Relaxed structures from a DFT study of the etch step (*O)3SiH + HF(g) → (*O)2SiHF + *OH (HF breaking the Si-O back bond) on α-cristobalite SiO2(101) with 4.9 single silanols per nm²

They can include metastable forms, forms that only their symmetry keeps from distorting, and reference structures, such as a clean host or a free molecule. Many lattices were held, and may come from another functional. Learned potentials proposed many of the starting structures, and made any amorphous part.

A slab (1 F, 17 H, 63 O and 32 Si atoms), relaxed in r2SCAN+rVV10 with the first 40 atoms held:
113
Lattice="12.8567 0 0 -2.0524 12.6918 0 0 0 22.5" pbc="T T F"
H 7.08 2.814 6
H 3.353 5.987 6
H -0.375 9.16 6
H 8.755 12.333 6
H 1.73 0.184 6.474
H 10.859 3.357 6.474
H 7.132 6.53 6.474
H 3.405 9.703 6.474
O 5.86 1.102 7.332
O 2.133 4.275 7.332
O 11.262 7.448 7.332
O 7.535 10.621 7.332
Si 6.589 2.542 7.355
Si 2.862 5.715 7.355
Si -0.866 8.888 7.355
Si 8.264 12.061 7.355
Si 2.254 0.295 7.843
O 9.267 0.518 7.774
Si 11.383 3.467 7.843
O 5.539 3.691 7.774
Si 7.656 6.64 7.843
O 1.812 6.864 7.774
Si 3.929 9.813 7.843
O 10.941 10.037 7.774
O 0 2.816 7.898
O 9.129 5.989 7.898
O 5.402 9.162 7.898
O 1.675 12.335 7.898
Si 5.232 0.017 8.345
O 2.383 1.84 8.29
Si 1.505 3.19 8.345
O 11.512 5.013 8.29
Si 10.634 6.363 8.345
O 7.785 8.186 8.29
Si 6.907 9.536 8.345
O 4.058 11.358 8.29
O 7.806 2.577 8.414
O 4.078 5.75 8.414
O 0.351 8.923 8.414
O 9.481 12.096 8.414
Si 10.781 11.241 8.849
Si 9.105 1.718 8.853
O 10.407 2.675 8.862
Si 5.377 4.89 8.856
O 6.681 5.843 8.865
Si 1.648 8.066 8.854
O 2.956 9.025 8.878
O -0.768 12.19 8.865
O 5.288 0.644 9.833
O 1.541 3.843 9.815
O 10.634 6.998 9.829
O 6.909 10.147 9.836
O 8.92 1.126 10.343
O 5.166 4.306 10.349
O 10.59 10.679 10.348
O 1.427 7.521 10.358
O 0.055 2.172 11.187
Si 0.852 3.58 11.244
O 5.653 8.279 11.225
H 4.226 10.658 11.216
Si 4.618 0.408 11.274
O 9.132 5.419 11.3
Si 9.979 6.801 11.293
Si 6.27 9.788 11.276
O 1.968 11.588 11.287
O 3.444 1.494 11.525
O -0.159 4.787 11.578
O 9.012 8.046 11.631
O 5.064 10.808 11.671
Si 9.42 1.395 11.859
Si 5.647 4.395 11.895
Si 1.944 7.653 11.888
Si -1.759 10.913 11.867
O 3.426 7.037 12.01
O -0.269 10.306 12.045
O 10.872 0.741 12.122
O 9.584 2.976 12.147
O 7.138 3.796 12.064
O -1.625 12.48 12.24
Si 12.414 1.145 12.348
O 5.709 0.619 12.435
O 2.015 3.562 12.372
Si 8.656 4.286 12.361
O 5.721 5.918 12.415
O 11.171 6.776 12.388
Si 4.975 7.34 12.368
O 2.072 9.207 12.353
O 7.416 9.958 12.396
Si 1.269 10.608 12.388
Si 3.283 2.613 12.699
Si -0.386 5.887 12.749
O 4.616 3.524 12.791
O 0.91 6.86 12.841
Si 8.783 9.166 12.791
O 10.052 10.17 12.84
O 8.362 0.694 12.855
Si 6.903 0.596 13.515
O -0.22 1.862 13.796
O 5.191 8.013 13.833
O 1.392 11.341 13.846
O 8.744 4.841 13.877
H 4.994 8.948 13.945
H 0.682 1.808 14.149
O 2.916 1.864 14.1
H 3.159 0.932 14.178
H -0.464 4.216 14.24
O -0.713 5.145 14.155
H 9.612 5.081 14.224
O 8.654 8.519 14.263
H 2.206 11.182 14.337
F 4.718 11.914 14.316
H 6.698 1.67 14.487
H 7.84 8.046 14.467

A slab (1 F, 17 H, 63 O and 32 Si atoms), relaxed in r2SCAN+rVV10 with the first 40 atoms held:
113
Lattice="12.8567 0 0 -2.0524 12.6918 0 0 0 22.5" pbc="T T F"
H 7.08 2.814 6
H 3.353 5.987 6
H -0.375 9.16 6
H 8.755 12.333 6
H 1.73 0.184 6.474
H 10.859 3.357 6.474
H 7.132 6.53 6.474
H 3.405 9.703 6.474
O 5.86 1.102 7.332
O 2.133 4.275 7.332
O 11.262 7.448 7.332
O 7.535 10.621 7.332
Si 6.589 2.542 7.355
Si 2.862 5.715 7.355
Si -0.866 8.888 7.355
Si 8.264 12.061 7.355
Si 2.254 0.294 7.843
O 9.266 0.518 7.774
Si 11.383 3.467 7.843
O 5.539 3.691 7.774
Si 7.656 6.64 7.843
O 1.812 6.864 7.774
Si 3.929 9.813 7.843
O 10.942 10.037 7.774
O 0 2.816 7.898
O 9.129 5.989 7.898
O 5.402 9.162 7.898
O 1.675 12.335 7.898
Si 5.232 0.017 8.345
O 2.383 1.84 8.29
Si 1.505 3.19 8.345
O 11.512 5.013 8.29
Si 10.634 6.363 8.345
O 7.785 8.186 8.29
Si 6.907 9.536 8.345
O 4.058 11.358 8.29
O 7.806 2.577 8.414
O 4.078 5.75 8.414
O 0.351 8.923 8.414
O 9.48 12.096 8.414
Si 10.777 11.239 8.849
Si 9.107 1.718 8.852
O 10.408 2.676 8.863
Si 5.379 4.891 8.857
O 6.681 5.845 8.865
Si 1.651 8.068 8.854
O 2.957 9.018 8.868
O -0.77 12.188 8.869
O 5.277 0.642 9.833
O 1.537 3.839 9.82
O 10.669 7.014 9.82
O 6.892 10.172 9.828
O 8.935 1.138 10.349
O 10.55 10.671 10.344
O 5.192 4.309 10.357
O 1.437 7.526 10.363
O 0.073 2.168 11.221
O 9.108 5.443 11.227
O 5.675 8.303 11.244
Si 4.6 0.432 11.272
Si 0.856 3.586 11.253
Si 9.978 6.809 11.258
Si 6.25 9.828 11.267
O 1.837 11.671 11.33
O 3.471 1.576 11.5
O -0.167 4.79 11.578
O 9.013 8.052 11.587
O 5.046 10.871 11.568
Si 9.43 1.441 11.858
Si 5.661 4.434 11.905
Si 1.935 7.688 11.897
Si 11.058 10.885 11.864
O -0.324 10.244 12.029
O 9.617 3.029 12.109
O 7.155 3.846 12.122
O 3.42 7.087 12.059
O 10.867 0.774 12.164
O -1.653 12.449 12.243
Si 8.686 4.33 12.33
O 5.694 0.638 12.437
Si 12.423 1.135 12.372
O 2.016 3.601 12.387
O 5.73 5.962 12.398
O 11.139 6.77 12.389
Si 4.973 7.386 12.387
O 2.019 9.237 12.369
O 7.417 9.99 12.382
Si 1.202 10.628 12.385
H 4.64 10.748 12.436
Si 3.298 2.661 12.695
Si -0.398 5.899 12.735
O 4.625 3.579 12.812
O 0.89 6.876 12.837
Si 8.743 9.146 12.753
O 8.345 0.822 12.873
O 10.021 10.139 12.857
Si 6.889 0.624 13.513
O -0.176 1.822 13.829
O 8.906 4.946 13.822
O 5.07 8.132 13.823
O 1.34 11.388 13.83
H 0.745 1.791 14.135
O 2.932 1.887 14.085
H 9.819 4.926 14.144
O -0.755 5.165 14.146
H 3.231 0.971 14.168
H 5.952 8.29 14.183
O 8.403 8.414 14.165
F 4.806 11.877 14.201
H -0.383 4.287 14.297
H 8.781 7.544 14.33
H 6.632 1.618 14.554
H 1.309 10.848 14.624
